Relaxed structures: I-42m Ag2ZnSnS4(103) on Pm-3m RbCaF3(110)

2 cells of Ag2ZnSnS4(103) on 4 of RbCaF3(110), with [31-1] along [1-12]; the film is strained by +4.7% and −4.2% in the plane and −0.3% along its normal. The learned potential PET-MAD placed the film on the substrate, for up to three pairs of terminations. DFT then relaxed up to 6 Å on each side of the interface, with the rest of the substrate held and the rest of the film rigid, and the same atoms of each slab alone.

The interface (28 Ag, 24 Ca, 72 F, 24 Rb, 56 S, 14 Sn and 14 Zn atoms), relaxed in r2SCAN+rVV10:
232
Lattice="8.8753 6.2758 0 -8.8753 6.2758 0 0 0 56" pbc="T T F"
F -2.216 1.978 7.576
F 2.221 1.978 7.576
F -2.216 8.254 7.576
F 2.222 8.254 7.576
F -4.434 5.999 8.475
F 0.004 5.999 8.475
F 4.441 5.999 8.475
F 0.004 12.275 8.475
Ca -6.652 6.368 8.599
Ca -2.214 6.368 8.599
Ca 2.224 6.368 8.599
Ca 6.661 6.368 8.599
Rb 0.003 3.101 8.682
Rb -4.435 9.377 8.682
Rb 0.003 9.377 8.682
Rb 4.44 9.377 8.682
F -2.219 4.557 9.963
F 2.219 4.557 9.963
F -2.219 10.833 9.963
F 2.219 10.833 9.963
F -6.662 7.575 10.41
F -2.224 7.575 10.41
F 2.213 7.575 10.41
F 6.651 7.575 10.41
Ca -2.217 3.124 11.699
Ca 2.221 3.124 11.699
F -4.436 3.17 11.721
F 0.001 3.17 11.721
F 4.439 3.17 11.721
Ca -2.217 9.4 11.699
F 0.002 9.446 11.721
Ca 2.221 9.4 11.699
Rb -4.437 6.248 11.793
Rb 0.001 6.248 11.793
Rb 4.439 6.248 11.793
Rb 0.001 12.524 11.793
F -2.219 1.569 13.291
F 2.219 1.569 13.291
F -6.656 4.707 13.291
F -2.219 4.707 13.291
F 2.219 4.707 13.291
F 6.656 4.707 13.291
F -2.219 7.845 13.291
F 2.219 7.845 13.291
F 0 0 14.86
Rb -4.438 3.138 14.86
Rb 0 3.138 14.86
Rb 4.438 3.138 14.86
Ca -6.657 6.276 14.86
F -4.438 6.276 14.86
Ca -2.219 6.276 14.86
F 0 6.276 14.86
Ca 2.219 6.276 14.86
F 4.438 6.276 14.86
Ca 6.656 6.276 14.86
Rb 0 9.414 14.86
F -2.219 1.569 16.429
F 2.219 1.569 16.429
F -6.656 4.707 16.429
F -2.219 4.707 16.429
F 2.219 4.707 16.429
F 6.657 4.707 16.429
F -2.219 7.845 16.429
F 2.219 7.845 16.429
Rb 0 0 17.998
F -4.438 3.138 17.998
Ca -2.219 3.138 17.998
F 0 3.138 17.998
Ca 2.219 3.138 17.998
F 4.438 3.138 17.998
Rb -4.438 6.276 17.998
Rb 0 6.276 17.998
Rb 4.438 6.276 17.998
Ca -2.219 9.414 17.998
F 0 9.414 17.998
Ca 2.219 9.414 17.998
F -2.219 1.569 19.567
F 2.219 1.569 19.567
F -6.656 4.707 19.567
F -2.219 4.707 19.567
F 2.219 4.707 19.567
F 6.656 4.707 19.567
F -2.219 7.845 19.567
F 2.219 7.845 19.567
Rb 0.057 3.097 21.068
Rb 4.389 3.147 21.096
Ca 6.675 6.242 21.137
F -4.452 6.311 21.095
Ca -2.222 6.281 21.12
F -0.01 6.302 21.126
Rb -0.009 9.385 21.085
Rb 4.421 9.373 21.054
F 0.008 12.522 21.056
Ca -6.676 6.289 21.152
Ca 2.229 6.264 21.151
F 4.457 6.349 21.184
F 2.178 4.406 22.293
F -2.435 4.649 22.619
F -2.042 10.815 22.59
F 2.1 7.914 22.677
F -6.683 4.734 22.844
F 6.791 7.686 22.832
F -6.7 7.797 22.78
F -2.185 7.701 22.883
F -0.043 3.343 23.939
Rb -4.438 6.367 23.956
F -4.43 9.41 23.953
Rb -0.039 6.231 24.097
F 4.423 9.162 24.094
Ca -2.223 3.134 24.161
Ca 2.208 3.366 24.219
Ca 2.232 9.371 24.272
Ca -2.236 9.458 24.314
Rb 0.009 12.523 24.281
Rb 4.726 6.3 24.352
F 0.033 9.197 24.411
F 2.38 5.458 24.876
F 6.663 4.94 25.546
F 2.112 1.521 25.642
F -2.239 4.806 25.726
S -5.949 4.808 26.599
S -1.705 1.738 26.684
S -3.699 7.979 26.938
S 0.713 4.771 27.096
Sn -5.88 7.077 27.305
Sn -1.475 3.979 27.45
Ag -2.838 10.113 27.903
S 3.808 7.806 28.002
S -0.525 10.953 28.013
Ag 1.594 6.792 28.163
Zn -0.758 0.633 28.491
Zn -5.171 3.774 28.527
S 1.49 1.496 29.003
Ag -2.453 7.306 29.017
Ag 2.075 4.032 29.093
S -3.034 4.723 29.087
S 4.455 4.496 29.759
S -0.073 7.647 29.817
Sn 4.569 6.886 30.099
Sn 0.143 10.037 30.115
S 6.901 7.515 30.423
S 2.474 10.635 30.44
Ag -1.526 3.706 30.924
Ag -5.952 6.821 30.938
S 0.814 4.44 31.341
S -3.626 7.59 31.346
Zn 0.886 6.728 31.735
Zn -3.543 9.873 31.729
S 3.18 7.359 32.046
S -1.257 10.496 32.046
Ag 8.062 6.682 32.551
Ag 3.624 9.82 32.551
S -2.865 4.217 33.031
S -7.303 7.355 33.031
Sn 1.711 3.46 33.361
Sn -2.727 6.598 33.361
S 4.056 4.111 33.642
S -0.382 7.249 33.642
Ag 4.41 6.586 34.147
Ag -0.028 9.724 34.147
S 6.765 7.343 34.615
S 2.327 10.481 34.615
Zn -1.948 3.349 34.983
Zn -6.386 6.486 34.983
S 0.322 3.989 35.288
S -4.116 7.127 35.288
Ag 0.766 6.451 35.793
Ag -3.672 9.589 35.793
S 3.151 7.124 36.273
S -1.287 10.261 36.273
Sn 7.728 6.367 36.603
Sn 3.29 9.505 36.603
S -3.241 3.88 36.884
S -7.678 7.018 36.884
Ag 1.551 3.217 37.389
Ag -2.887 6.355 37.389
S 3.906 3.974 37.857
S -0.532 7.112 37.857
Zn 4.069 6.255 38.225
Zn -0.369 9.393 38.225
S 6.338 6.896 38.529
S 1.9 10.034 38.529
Ag -2.093 3.082 39.035
Ag -6.531 6.219 39.035
S 0.292 3.754 39.515
S -4.145 6.892 39.515
Sn 0.431 6.136 39.845
Sn -4.007 9.273 39.845
S 2.776 6.786 40.126
S -1.662 9.924 40.126
Ag 7.568 6.123 40.631
Ag 3.13 9.261 40.631
S -3.391 3.743 41.098
S -7.828 6.881 41.098
Zn 1.21 2.886 41.467
Zn -3.228 6.024 41.467
S 3.479 3.527 41.771
S -0.958 6.665 41.771
Ag 3.923 5.988 42.276
Ag -0.514 9.126 42.276
S 6.309 6.661 42.757
S 1.871 9.799 42.757
Sn -2.428 2.766 43.087
Sn -6.865 5.904 43.087
S -0.083 3.417 43.368
S -4.521 6.555 43.368
Ag 0.244 5.915 43.87
Ag -4.194 9.053 43.87
S 2.612 6.595 44.384
S -1.825 9.733 44.384
Zn 7.186 5.75 44.718
Zn 2.749 8.888 44.718
S -3.887 3.387 44.932
S -8.325 6.525 44.932
Ag 0.749 2.731 45.795
Ag -3.688 5.869 45.795
S 3.449 3.118 46.059
S -0.988 6.256 46.059
Sn 3.669 5.51 46.299
Sn -0.768 8.648 46.299
S 5.859 6.611 46.514
S 1.422 9.749 46.514
Ag -2.239 3.069 46.663
Ag -6.677 6.207 46.663
Zn 0.371 5.048 47.545
Zn -4.067 8.185 47.545
Ag 6.539 4.82 47.837
Ag 2.101 7.958 47.837
S -0.324 3.027 48.034
S -4.761 6.165 48.034
S 2.439 5.725 48.41
S -1.998 8.863 48.41

The strained slab of I-42m Ag2ZnSnS4(103) alone (28 Ag, 56 S, 14 Sn and 14 Zn atoms), relaxed in r2SCAN+rVV10:
112
Lattice="8.8753 6.2758 0 -8.8753 6.2758 0 0 0 35.84" pbc="T T F"
S -1.488 1.727 7.019
S -5.926 4.865 7.019
S 0.724 4.957 7.347
S -3.714 8.095 7.347
Sn -1.226 3.823 7.962
Sn -5.664 6.96 7.962
S 3.86 7.811 8.425
S -0.577 10.949 8.425
Ag 1.594 6.908 8.598
Ag -2.844 10.045 8.598
Zn -0.742 0.634 8.896
Zn -5.18 3.772 8.895
S 1.511 1.559 9.385
Ag 1.948 4.109 9.42
S -2.927 4.697 9.386
Ag -2.49 7.247 9.421
S 4.343 4.528 10.254
S -0.095 7.666 10.254
Sn 4.583 6.918 10.529
Sn 0.146 10.056 10.529
S 6.924 7.517 10.847
S 2.487 10.655 10.847
Ag -1.532 3.73 11.314
Ag -5.97 6.868 11.314
S 0.811 4.47 11.767
S -3.627 7.608 11.767
Zn 0.905 6.758 12.157
Zn -3.532 9.896 12.157
S 3.196 7.391 12.468
S -1.242 10.529 12.468
Ag 8.077 6.715 12.973
Ag 3.64 9.852 12.973
S -2.85 4.25 13.454
S -7.288 7.388 13.454
Sn 1.726 3.493 13.784
Sn -2.711 6.631 13.784
S 4.071 4.144 14.065
S -0.367 7.282 14.065
Ag 4.425 6.619 14.57
Ag -0.013 9.757 14.57
S 6.78 7.376 15.037
S 2.342 10.514 15.037
Zn -1.933 3.381 15.406
Zn -6.37 6.519 15.406
S 0.337 4.022 15.71
S -4.101 7.16 15.71
Ag 0.781 6.483 16.215
Ag -3.657 9.621 16.215
S 3.166 7.156 16.696
S -1.271 10.294 16.696
Sn 7.743 6.399 17.026
Sn 3.305 9.537 17.026
S -3.226 3.912 17.307
S -7.663 7.05 17.307
Ag 1.566 3.249 17.812
Ag -2.871 6.387 17.812
S 3.921 4.007 18.279
S -0.517 7.145 18.279
Zn 4.084 6.288 18.647
Zn -0.354 9.426 18.647
S 6.353 6.929 18.952
S 1.916 10.067 18.952
Ag -2.078 3.114 19.457
Ag -6.516 6.252 19.457
S 0.307 3.787 19.938
S -4.13 6.925 19.938
Sn 0.446 6.168 20.267
Sn -3.992 9.306 20.267
S 2.791 6.819 20.549
S -1.647 9.957 20.549
Ag 7.583 6.156 21.054
Ag 3.145 9.294 21.054
S -3.375 3.776 21.521
S -7.813 6.914 21.521
Zn 1.225 2.919 21.889
Zn -3.213 6.057 21.889
S 3.494 3.559 22.194
S -0.943 6.697 22.194
Ag 3.938 6.021 22.699
Ag -0.499 9.159 22.699
S 6.324 6.694 23.18
S 1.886 9.832 23.18
Sn -2.413 2.799 23.509
Sn -6.85 5.937 23.509
S -0.068 3.45 23.791
S -4.506 6.588 23.791
Ag 0.259 5.947 24.293
Ag -4.179 9.085 24.293
S 2.628 6.628 24.806
S -1.81 9.766 24.806
Zn 7.202 5.783 25.14
Zn 2.764 8.921 25.14
S -3.872 3.42 25.354
S -8.309 6.558 25.354
Ag 0.765 2.764 26.218
Ag -3.673 5.902 26.218
S 3.465 3.151 26.481
S -0.973 6.289 26.481
Sn 3.684 5.543 26.721
Sn -0.753 8.681 26.721
S 5.875 6.643 26.937
S 1.437 9.781 26.937
Ag -2.224 3.102 27.086
Ag -6.662 6.239 27.086
Zn 0.386 5.08 27.968
Zn -4.051 8.218 27.968
Ag 6.554 4.853 28.259
Ag 2.117 7.99 28.259
S -0.308 3.06 28.457
S -4.746 6.198 28.457
S 2.454 5.757 28.833
S -1.983 8.895 28.833

The interface (28 Ag, 24 Ca, 72 F, 24 Rb, 56 S, 14 Sn and 14 Zn atoms), relaxed in r2SCAN+rVV10:
232
Lattice="8.8753 6.2758 0 -8.8753 6.2758 0 0 0 56" pbc="T T F"
F -2.216 1.978 7.556
F 2.221 1.978 7.556
F -2.216 8.254 7.556
F 2.222 8.254 7.556
F -4.434 5.999 8.456
F 0.004 5.999 8.456
F 4.441 5.999 8.456
F 0.004 12.275 8.456
Ca -6.652 6.368 8.579
Ca -2.214 6.368 8.579
Ca 2.224 6.368 8.579
Ca 6.661 6.368 8.579
Rb 0.003 3.101 8.662
Rb -4.435 9.377 8.662
Rb 0.003 9.377 8.662
Rb 4.44 9.377 8.662
F -2.219 4.557 9.943
F 2.219 4.557 9.943
F -2.219 10.833 9.943
F 2.219 10.833 9.943
F -6.662 7.575 10.39
F -2.224 7.575 10.39
F 2.213 7.575 10.39
F 6.651 7.575 10.39
Ca -2.217 3.124 11.68
Ca 2.221 3.124 11.68
F -4.436 3.17 11.702
F 0.001 3.17 11.702
F 4.439 3.17 11.702
Ca -2.217 9.4 11.68
F 0.002 9.446 11.702
Ca 2.221 9.4 11.68
Rb -4.437 6.248 11.773
Rb 0.001 6.248 11.773
Rb 4.439 6.248 11.773
Rb 0.001 12.524 11.773
F -2.219 1.569 13.271
F 2.219 1.569 13.271
F -6.656 4.707 13.271
F -2.219 4.707 13.271
F 2.219 4.707 13.271
F 6.656 4.707 13.271
F -2.219 7.845 13.271
F 2.219 7.845 13.271
F 0 0 14.84
Rb -4.438 3.138 14.84
Rb 0 3.138 14.84
Rb 4.438 3.138 14.84
Ca -6.657 6.276 14.84
F -4.438 6.276 14.84
Ca -2.219 6.276 14.84
F 0 6.276 14.84
Ca 2.219 6.276 14.84
F 4.438 6.276 14.84
Ca 6.656 6.276 14.84
Rb 0 9.414 14.84
F -2.219 1.569 16.409
F 2.219 1.569 16.409
F -6.656 4.707 16.409
F -2.219 4.707 16.409
F 2.219 4.707 16.409
F 6.657 4.707 16.409
F -2.219 7.845 16.409
F 2.219 7.845 16.409
Rb 0 0 17.978
F -4.438 3.138 17.978
Ca -2.219 3.138 17.978
F 0 3.138 17.978
Ca 2.219 3.138 17.978
F 4.438 3.138 17.978
Rb -4.438 6.276 17.978
Rb 0 6.276 17.978
Rb 4.438 6.276 17.978
Ca -2.219 9.414 17.978
F 0 9.414 17.978
Ca 2.219 9.414 17.978
F -2.219 1.569 19.547
F 2.219 1.569 19.547
F -6.656 4.707 19.547
F -2.219 4.707 19.547
F 2.219 4.707 19.547
F 6.656 4.707 19.547
F -2.219 7.845 19.547
F 2.219 7.845 19.547
Rb 0.089 9.374 20.903
Rb -0.091 2.998 21.049
Rb -4.291 3.089 20.965
Rb 4.313 3.068 21.005
F 0.003 0.001 21.096
Ca 2.19 6.245 21.1
F 4.419 6.17 21.128
Ca -6.681 6.315 21.147
Ca -2.229 6.309 21.142
F -0.009 6.404 21.056
F -4.457 6.265 21.174
Ca 6.686 6.072 21.307
F -2.224 10.12 21.929
F -1.949 4.542 22.45
F -2.337 1.724 22.487
F 2.146 7.772 22.744
F -6.763 4.818 22.774
F 2.068 4.756 22.824
F 2.184 1.573 22.878
F -2.268 7.55 23.047
F 6.8 5.582 23.738
Rb 4.334 6.431 23.857
F 4.398 9.379 23.919
Rb -0.102 6.291 24.004
F -4.424 9.298 24.019
Ca -2.213 9.63 24.021
Ca -2.242 3.181 24.121
Ca 2.194 9.462 24.141
Rb -4.54 6.344 24.171
F -0.007 9.226 24.241
F -0.019 2.849 24.444
Ca 2.287 3.255 24.441
Rb -8.568 6.234 24.567
F -2.386 5.13 25.116
F 3.263 4.899 25.8
F 2.287 10.632 25.982
S 4.864 7.675 26.804
S 0.373 4.55 26.899
S -6.549 7.77 26.9
S -2.207 10.745 26.859
Zn 4.563 5.243 27.21
Ag 2.697 8.702 27.249
Ag -1.913 5.045 27.335
Zn 0.457 2.39 27.703
Ag -6.196 5.666 28.082
Ag -1.621 8.86 28.22
S 0.756 7.968 28.484
S -3.842 4.745 28.639
Sn 1.108 5.603 28.925
Sn 5.477 8.641 28.912
Ag -1.179 11.575 29.002
Ag -5.504 8.451 29.099
S -1.086 1.585 29.206
S 3.37 4.793 29.198
S -2.98 7.953 30.069
S 1.432 11.137 30.063
Zn -2.675 5.704 30.429
Zn 1.734 8.885 30.422
S -0.422 4.983 30.721
S 3.977 8.079 30.741
Ag 0.154 2.543 31.266
Ag 4.611 5.631 31.271
S 2.525 1.914 31.602
S 6.983 5.046 31.588
Sn -6.347 5.814 32.007
Sn -1.91 8.952 32.007
S -4.003 5.163 32.288
S 0.435 8.301 32.288
Ag -3.649 2.688 32.793
Ag 0.789 5.826 32.793
S -1.294 1.931 33.26
S 3.144 5.069 33.26
Zn 3.306 2.788 33.629
Zn 7.744 5.926 33.629
S -3.299 8.423 33.933
S 1.139 11.561 33.933
Ag -2.855 5.961 34.438
Ag 1.582 9.099 34.438
S -0.47 5.288 34.919
S 3.968 8.426 34.919
Sn -0.331 2.907 35.249
Sn 4.107 6.045 35.249
S 2.014 2.257 35.53
S 6.451 5.395 35.53
Ag -6.507 6.058 36.035
Ag -2.07 9.195 36.035
S -4.152 5.3 36.502
S 0.285 8.438 36.502
Zn -3.99 3.019 36.87
Zn 0.448 6.157 36.87
S -1.72 2.378 37.175
S 2.717 5.516 37.175
Ag 3.161 3.055 37.68
Ag 7.599 6.193 37.68
S -7.766 5.52 38.161
S -3.329 8.658 38.161
Sn -3.19 6.277 38.49
Sn 1.248 9.415 38.49
S -0.845 5.626 38.772
S 3.593 8.764 38.772
Ag -0.491 3.151 39.277
Ag 3.947 6.289 39.277
S 1.864 2.393 39.744
S 6.302 5.531 39.744
Zn -6.849 6.388 40.112
Zn -2.411 9.526 40.112
S -4.579 5.747 40.417
S -0.142 8.885 40.417
Ag -4.135 3.286 40.922
Ag 0.302 6.424 40.922
S -1.75 2.613 41.403
S 2.688 5.751 41.403
Sn 2.827 3.37 41.732
Sn 7.264 6.508 41.732
S -8.142 5.857 42.014
S -3.704 8.995 42.014
Ag -3.35 6.52 42.519
Ag 1.088 9.658 42.519
S -0.995 5.763 42.986
S 3.443 8.9 42.986
Zn -0.834 3.482 43.354
Zn 3.604 6.62 43.354
S 1.439 2.83 43.672
S 5.877 5.968 43.672
Ag -6.982 6.626 44.161
Ag -2.544 9.764 44.161
S -4.598 6.032 44.641
S -0.16 9.17 44.641
Sn -4.531 3.649 44.999
Sn -0.093 6.787 44.999
S -2.191 2.903 45.195
S 2.247 6.04 45.195
Ag 2.357 3.579 45.995
Ag 6.795 6.717 45.995
S -8.424 6.062 46.181
S -3.986 9.2 46.181
Zn -3.574 6.887 46.605
Zn 0.864 10.024 46.605
Ag -0.694 3.821 46.951
S -1.357 6.296 46.965
Ag 3.743 6.959 46.951
S 3.081 9.433 46.965
Sn -6.903 7.312 47.56
Sn -2.465 10.45 47.56
S 1.222 3.151 48.244
S 5.66 6.289 48.244
S -4.94 6.441 48.436
S -0.502 9.579 48.436

The strained slab of I-42m Ag2ZnSnS4(103) alone (28 Ag, 56 S, 14 Sn and 14 Zn atoms), relaxed in r2SCAN+rVV10:
112
Lattice="8.8753 6.2758 0 -8.8753 6.2758 0 0 0 35.84" pbc="T T F"
S 0.311 4.617 7.05
S 4.748 7.755 7.049
S -6.51 7.799 7.261
S -2.072 10.937 7.261
Ag -1.934 5.019 7.623
Ag 2.503 8.157 7.623
Zn 0.455 2.43 7.884
Zn 4.892 5.568 7.884
Ag -6.747 6.01 8.73
Ag -2.31 9.148 8.73
S -3.915 4.847 8.882
S 0.523 7.984 8.881
Sn -3.47 2.478 9.159
Sn 0.967 5.615 9.159
S -1.151 1.723 9.432
S 3.287 4.861 9.433
Ag -5.614 8.544 9.498
Ag -1.177 11.682 9.498
S -3.083 7.882 10.54
S 1.355 11.02 10.54
Zn -2.708 5.62 10.748
Zn 1.729 8.758 10.748
S -0.439 4.968 11.048
S 3.999 8.106 11.048
Ag 0.081 2.488 11.567
Ag 4.518 5.625 11.567
S 2.467 1.893 11.988
S 6.905 5.031 11.988
Sn -6.346 5.786 12.379
Sn -1.908 8.924 12.379
S -4.001 5.135 12.66
S 0.437 8.273 12.66
Ag -3.647 2.66 13.165
Ag 0.791 5.798 13.165
S -1.292 1.903 13.633
S 3.145 5.041 13.633
Zn 3.308 2.76 14.001
Zn 7.746 5.898 14.001
S -3.298 8.395 14.306
S 1.14 11.533 14.306
Ag -2.854 5.933 14.811
Ag 1.584 9.071 14.811
S -0.468 5.261 15.291
S 3.97 8.398 15.291
Sn -0.329 2.879 15.621
Sn 4.108 6.017 15.621
S 2.015 2.229 15.902
S 6.453 5.367 15.902
Ag -6.506 6.029 16.407
Ag -2.068 9.167 16.407
S -4.151 5.272 16.875
S 0.287 8.41 16.875
Zn -3.988 2.991 17.243
Zn 0.449 6.129 17.243
S -1.719 2.35 17.547
S 2.719 5.488 17.547
Ag 3.163 3.027 18.053
Ag 7.601 6.165 18.053
S -7.765 5.492 18.533
S -3.327 8.63 18.533
Sn -3.188 6.249 18.863
Sn 1.249 9.386 18.863
S -0.844 5.598 19.144
S 3.594 8.736 19.144
Ag -0.489 3.123 19.649
Ag 3.948 6.261 19.649
S 1.865 2.365 20.116
S 6.303 5.503 20.116
Zn -6.847 6.36 20.485
Zn -2.41 9.498 20.485
S -4.578 5.719 20.789
S -0.14 8.857 20.789
Ag -4.134 3.258 21.294
Ag 0.304 6.396 21.294
S -1.748 2.585 21.775
S 2.69 5.723 21.775
Sn 2.828 3.342 22.105
Sn 7.266 6.48 22.105
S -8.14 5.829 22.386
S -3.702 8.967 22.386
Ag -3.348 6.492 22.891
Ag 1.089 9.63 22.891
S -0.993 5.734 23.358
S 3.444 8.872 23.358
Zn -0.832 3.454 23.727
Zn 3.605 6.592 23.727
S 1.44 2.802 24.044
S 5.878 5.94 24.044
Ag -6.98 6.598 24.533
Ag -2.542 9.736 24.533
S -4.596 6.005 25.013
S -0.158 9.142 25.013
Sn -4.529 3.621 25.371
Sn -0.092 6.759 25.371
S -2.189 2.875 25.568
S 2.249 6.013 25.568
Ag 2.358 3.551 26.367
Ag 6.796 6.689 26.367
S -8.422 6.035 26.554
S -3.984 9.172 26.554
Zn -3.572 6.859 26.977
Zn 0.865 9.996 26.977
Ag -0.693 3.793 27.323
S -1.355 6.268 27.338
Ag 3.745 6.931 27.323
S 3.082 9.405 27.338
Sn -6.901 7.285 27.933
Sn -2.464 10.422 27.933
S 1.224 3.123 28.617
S 5.661 6.261 28.617
S -4.938 6.413 28.809
S -0.501 9.551 28.809
